Relaxed structures: Hf2S3

The outermost plane of S on both faces of a (010) film of Hf2S3 was replaced by O, Se or Te. The film has 20 atoms in its cell. They relaxed, at the in-plane lattice that an earlier step gave it.

A (010) film of Hf2S3, about 11 Å thick, relaxed in PBEsol:
20
Lattice="6.2198 0.0035 0 -2.0112 5.7793 0 0 0 21.9441" pbc="T T F"
S 4.27 1.379 6.464
S -0.061 4.404 6.464
Hf 0 0 7.008
Hf 3.11 0.002 8.305
S 1.15 1.601 8.407
Hf -1.006 2.89 8.368
S 3.059 4.181 8.407
Hf 0 0 10.13
S 4.07 1.44 10.131
S 0.139 4.343 10.131
S 1.145 1.453 11.814
Hf -1.006 2.89 11.814
S 3.064 4.329 11.814
S 4.065 1.292 13.538
S 0.144 4.491 13.538
Hf 0 0 13.576
Hf 2.104 2.891 13.639
Hf -1.006 2.89 14.937
S 0.944 1.514 15.48
S 3.265 4.269 15.48

A (010) film of Hf2S3, about 11 Å thick, with O for the outermost S, relaxed in PBEsol:
20
Lattice="6.2198 0.0035 0 -2.0112 5.7793 0 0 0 22.0157" pbc="T T F"
O 4.503 1.199 7.149
O -0.294 4.584 7.149
Hf 0 0 7.181
Hf 3.11 0.002 8.32
Hf -1.006 2.89 8.312
S 1.224 1.704 8.376
S 2.985 4.079 8.376
Hf 0 0 10.112
S 4.106 1.461 10.144
S 0.102 4.322 10.144
S 1.108 1.432 11.871
Hf -1.006 2.89 11.904
S 3.101 4.351 11.871
S 3.991 1.189 13.64
S 0.218 4.594 13.64
Hf 0 0 13.704
Hf 2.104 2.891 13.695
Hf -1.006 2.89 14.835
O 0.711 1.694 14.867
O 3.497 4.089 14.867

A (010) film of Hf2S3, about 11 Å thick, with Se for the outermost S, relaxed in PBEsol:
20
Lattice="6.2198 0.0035 0 -2.0112 5.7793 0 0 0 22.0157" pbc="T T F"
Se 4.21 1.424 6.338
Se -0.002 4.359 6.338
Hf 0 0 7.014
Hf 3.11 0.002 8.359
S 1.139 1.586 8.44
Hf -1.006 2.89 8.427
S 3.07 4.197 8.44
Hf 0 0 10.177
S 4.062 1.44 10.17
S 0.147 4.343 10.17
S 1.153 1.453 11.845
Hf -1.006 2.89 11.838
S 3.056 4.33 11.845
Hf 0 0 13.589
S 4.075 1.307 13.576
S 0.133 4.476 13.576
Hf 2.104 2.891 13.657
Hf -1.006 2.89 15.001
Se 1.004 1.469 15.678
Se 3.205 4.313 15.678

A (010) film of Hf2S3, about 11 Å thick, with Te for the outermost S, relaxed in PBEsol:
20
Lattice="6.2198 0.0035 0 -2.0112 5.7793 0 0 0 22.0157" pbc="T T F"
Te 4.113 1.494 6.073
Te 0.096 4.289 6.073
Hf 0 0 6.967
Hf 3.11 0.002 8.361
S 1.126 1.566 8.438
Hf -1.006 2.89 8.427
S 3.082 4.217 8.438
Hf 0 0 10.19
S 4.061 1.442 10.166
S 0.147 4.341 10.166
S 1.153 1.452 11.85
Hf -1.006 2.89 11.825
S 3.056 4.331 11.85
Hf 0 0 13.588
S 4.088 1.327 13.578
S 0.121 4.455 13.578
Hf 2.104 2.891 13.655
Hf -1.006 2.89 15.049
Te 1.101 1.399 15.943
Te 3.107 4.383 15.943
